Computed properties of Ba3Mn2O5 (Immm)

This crystal was built from Ba3Cu2O5 (Immm; itself a constructed crystal) by replacing Cu by Mn.

The geometry is from r2SCAN (VASP, 520 eV cutoff) under symmetry constraints. Values from PBEsol (Quantum ESPRESSO) and the machine-learned potential CHGNet 0.3.0 follow a separate relaxation.

Computing times, on virtual CPUs of a shared Intel Xeon server
Method | k-points | One run
r2SCAN (VASP) | 8×8×8 | not given
PBEsol (Quantum ESPRESSO) | 8×8×8 | 4.7 min on 16 CPUs
HSE06 (VASP) | 4×4×4 | not given
CHGNet 0.3.0 | n/a | under 1 s on 1 CPU
PBEsol+DMFT (w2dynamics) | 10×10×10 | not given
One run is the wall time to compute the 10-atom cell from scratch, at fixed geometry with those k-points, plus any analysis of its bands, orbitals and charges, which differs between methods. DMFT's k-points and times are for primitive cells, which can have fewer atoms, and one run covers its bands and all the iterations of its loop.

A machine-learned potential finds that this structure, once disturbed, distorts and gains at least 5 meV per atom. r2SCAN tends to overstate a metal's moments. The formation energy's elemental references include antiferromagnetic fcc Mn. The density of states is a broadened average over interpolated bands, and can be 20% or more from the value at the Fermi level itself. The spins were started parallel, and another order may lie lower.

The crystal is orthorhombic (Immm). Its primitive cell in fractional coordinates:
a, b, c = 3.896, 3.997, 10.928 Å; α, β, γ = 100.54°, 100.27°, 90°
O 0.5 0.5 0
O 0.6852 0.6852 0.3705
O 0.3148 0.3148 0.6295
O 0.4056 0.9056 0.8111
O 0.5944 0.0944 0.1889
Mn 0.5937 0.5937 0.1873
Mn 0.4063 0.4063 0.8127
Ba 0 0 0
Ba 0.8155 0.8155 0.631
Ba 0.1845 0.1845 0.369

At 0 K, CHGNet 0.3.0 finds it unstable, with imaginary vibration at the zone centre (down to 69i cm⁻¹).

Formation energy (eV/atom): r2SCAN gives −2.517, PBEsol gives −2.222
Spin moment per atom (μB): r2SCAN gives 0.70, PBEsol gives 0.69
Volume per atom (Å³): r2SCAN gives 16.46, PBEsol gives 16.04, CHGNet 0.3.0 gives 17.94
Bulk modulus (GPa): CHGNet 0.3.0 gives 68
Density of states at E_F (states/eV per atom): r2SCAN gives 0.14, PBEsol gives 0.17

It has no band gap in r2SCAN, and the states at the Fermi level are mainly Mn d. Dynamical mean-field theory (PBEsol+DMFT in w2dynamics; U = 6.8 eV and J = 0.76 eV on Mn d; a static U of 8 eV on O p) describes the paramagnet at 600 K. Such results depend on U and J, and some true Mott insulators stay metals. The paramagnet is a bad metal with frozen moments, and no quasiparticles at the Fermi level. It has unscreened d moments of up to 4.7 μB.